Relaxed crystal structures

ScHfO3F (P21/c), relaxed in r2SCAN+rVV10:
{"group": "P2_1/c", "cell": {"a": 10.215, "b": 5.165, "c": 5.236, "beta": 99.32}, "sites": [["F", "4e", 0.0308, 0.8324, 0.3376], ["Sc", "4e", 0.1542, 0.9691, 0.7122], ["O", "4e", 0.2243, 0.2548, 0.4834], ["O", "4e", 0.2749, 0.7416, 0.5149], ["Hf", "4e", 0.3616, 0.0388, 0.2912], ["O", "4e", 0.4624, 0.1553, 0.6662]]}

YHf2O5Cl (P21/c), relaxed in r2SCAN+rVV10:
{"group": "P2_1/c", "cell": {"a": 17.493, "b": 5.225, "c": 5.303, "beta": 95.52}, "sites": [["Cl", "4e", 0.0613, 0.985, 0.2693], ["Y", "4e", 0.1439, 0.9817, 0.7931], ["O", "4e", 0.201, 0.2539, 0.5583], ["O", "4e", 0.2208, 0.7464, 0.5771], ["Hf", "4e", 0.2764, 0.0361, 0.3444], ["O", "4e", 0.3372, 0.1697, 0.6914], ["O", "4e", 0.3752, 0.8287, 0.3744], ["Hf", "4e", 0.4357, 0.9601, 0.7238], ["O", "4e", 0.4853, 0.2575, 0.4819]]}

Hf2ZrO5S (P21/c), relaxed in r2SCAN+rVV10:
{"group": "P2_1/c", "cell": {"a": 16.572, "b": 5.161, "c": 5.167, "beta": 95.58}, "sites": [["S", "4e", 0.049, 0.9924, 0.2654], ["Zr", "4e", 0.1164, 0.9903, 0.786], ["O", "4e", 0.184, 0.2632, 0.5507], ["O", "4e", 0.1991, 0.7543, 0.5745], ["Hf", "4e", 0.2617, 0.0315, 0.341], ["O", "4e", 0.3233, 0.1493, 0.7086], ["O", "4e", 0.3697, 0.8481, 0.3537], ["Hf", "4e", 0.4311, 0.9633, 0.7219], ["O", "4e", 0.4844, 0.2584, 0.4875]]}

Hf2ZrO5Se (P21/c), relaxed in r2SCAN+rVV10:
{"group": "P2_1/c", "cell": {"a": 16.902, "b": 5.18, "c": 5.224, "beta": 95.52}, "sites": [["Se", "4e", 0.0517, 0.9987, 0.266], ["Zr", "4e", 0.1252, 0.9892, 0.7888], ["O", "4e", 0.1912, 0.2646, 0.5515], ["O", "4e", 0.2061, 0.7565, 0.5806], ["Hf", "4e", 0.267, 0.0326, 0.3435], ["O", "4e", 0.3288, 0.1598, 0.7009], ["O", "4e", 0.3711, 0.8372, 0.3651], ["Hf", "4e", 0.4328, 0.9624, 0.723], ["O", "4e", 0.4847, 0.2577, 0.4852]]}

Hf3Zr3O10Se2 (Pc), relaxed in r2SCAN+rVV10:
{"group": "Pc", "cell": {"a": 16.913, "b": 5.19, "c": 5.224, "beta": 95.48}, "sites": [["Se", "2a", 0.0517, 0.7487, 0.266], ["Se", "2a", 0.9486, 0.7513, 0.7343], ["Zr", "2a", 0.1252, 0.7395, 0.7888], ["Zr", "2a", 0.8754, 0.7608, 0.2117], ["O", "2a", 0.1912, 0.0136, 0.5514], ["O", "2a", 0.8093, 0.4852, 0.4492], ["O", "2a", 0.2052, 0.5058, 0.5791], ["O", "2a", 0.7945, 0.9935, 0.4203], ["Zr", "2a", 0.2677, 0.7817, 0.3419], ["Hf", "2a", 0.7338, 0.7174, 0.6574], ["O", "2a", 0.3293, 0.9037, 0.7068], ["O", "2a", 0.6721, 0.5913, 0.2991], ["O", "2a", 0.3733, 0.5909, 0.3635], ["O", "2a", 0.6295, 0.9115, 0.6368], ["Hf", "2a", 0.4342, 0.7127, 0.7237], ["Hf", "2a", 0.5683, 0.7875, 0.278], ["O", "2a", 0.4857, 0.0078, 0.4866], ["O", "2a", 0.5165, 0.4916, 0.5152]]}

Hf2ZrO5Se (P21/c), relaxed in r2SCAN+rVV10:
{"group": "P2_1/c", "cell": {"a": 16.781, "b": 5.2, "c": 5.093, "beta": 90.26}, "sites": [["Se", "4e", 0.0529, 0.4983, 0.2507], ["Zr", "4e", 0.127, 0.4912, 0.7517], ["O", "4e", 0.1952, 0.7701, 0.5001], ["O", "4e", 0.2072, 0.2593, 0.5113], ["Hf", "4e", 0.2711, 0.5259, 0.2611], ["O", "4e", 0.3292, 0.8701, 0.1232], ["O", "4e", 0.3724, 0.3679, 0.1156], ["Hf", "4e", 0.4311, 0.0324, 0.2532], ["O", "4e", 0.4869, 0.7391, 0.4962]]}

Hf3Zr3O10Se2 (Pc), relaxed in r2SCAN+rVV10:
{"group": "Pc", "cell": {"a": 16.796, "b": 5.206, "c": 5.1, "beta": 90.35}, "sites": [["Se", "2a", 0.0529, 0.2484, 0.2507], ["Se", "2a", 0.9477, 0.2516, 0.7489], ["Zr", "2a", 0.1272, 0.2417, 0.7522], ["Zr", "2a", 0.8738, 0.2589, 0.2474], ["O", "2a", 0.1953, 0.5196, 0.5009], ["O", "2a", 0.8056, 0.9797, 0.499], ["O", "2a", 0.2064, 0.0097, 0.5117], ["O", "2a", 0.7936, 0.4906, 0.4874], ["Zr", "2a", 0.2721, 0.274, 0.2601], ["Hf", "2a", 0.73, 0.224, 0.7372], ["O", "2a", 0.3304, 0.6208, 0.1242], ["O", "2a", 0.6718, 0.88, 0.8749], ["O", "2a", 0.3737, 0.1167, 0.1094], ["O", "2a", 0.6287, 0.3821, 0.8817], ["Hf", "2a", 0.4328, 0.7826, 0.2497], ["Hf", "2a", 0.5702, 0.7174, 0.7438], ["O", "2a", 0.4881, 0.4888, 0.4928], ["O", "2a", 0.5144, 0.0106, 0.5001]]}

Hf3Zr3O10Se2 (Pc), relaxed in r2SCAN:
{"group": "Pc", "cell": {"a": 16.863, "b": 5.218, "c": 5.112, "beta": 90.34}, "sites": [["Se", "2a", 0.0533, 0.248, 0.2507], ["Se", "2a", 0.9469, 0.252, 0.7489], ["Zr", "2a", 0.1277, 0.2415, 0.7521], ["Zr", "2a", 0.873, 0.2591, 0.2476], ["O", "2a", 0.1958, 0.5207, 0.5001], ["O", "2a", 0.8048, 0.9786, 0.4999], ["O", "2a", 0.2066, 0.011, 0.5124], ["O", "2a", 0.793, 0.4893, 0.4868], ["Zr", "2a", 0.2724, 0.2742, 0.2598], ["Hf", "2a", 0.7294, 0.2238, 0.7375], ["O", "2a", 0.3308, 0.6197, 0.122], ["O", "2a", 0.671, 0.881, 0.8769], ["O", "2a", 0.3733, 0.1156, 0.1075], ["O", "2a", 0.6287, 0.3831, 0.8836], ["Hf", "2a", 0.4326, 0.7826, 0.2492], ["Hf", "2a", 0.57, 0.7174, 0.7443], ["O", "2a", 0.4882, 0.489, 0.4928], ["O", "2a", 0.5139, 0.0105, 0.5002]]}

Hf3Zr3O10Se2 (P21/c), relaxed in r2SCAN+rVV10:
{"group": "P2_1/c", "cell": {"a": 33.666, "b": 5.195, "c": 5.225, "beta": 95.49}, "sites": [["O", "4e", 0, 0.25, 0], ["Zr", "4e", 0.0364, -0.0006, 0.2724], ["Se", "4e", 0.073, 0.0004, 0.7948], ["Se", "4e", 0.1245, 0.9994, 0.3264], ["Zr", "4e", 0.1613, 0.989, 0.8493], ["O", "4e", 0.1945, 0.2635, 0.6119], ["O", "4e", 0.2015, 0.7554, 0.6391], ["Zr", "4e", 0.2328, 0.032, 0.4024], ["O", "4e", 0.2638, 0.1529, 0.7679], ["O", "4e", 0.286, 0.8417, 0.4235], ["Hf", "4e", 0.3164, 0.9618, 0.7842], ["O", "4e", 0.3421, 0.2576, 0.547], ["O", "4e", 0.3579, 0.7401, 0.5758], ["Hf", "4e", 0.3836, 0.0402, 0.3394], ["O", "4e", 0.4136, 0.1538, 0.7028], ["O", "4e", 0.4365, 0.8461, 0.359], ["Hf", "4e", 0.4665, 0.9592, 0.7222], ["O", "4e", 0.492, 0.2591, 0.4851]]}
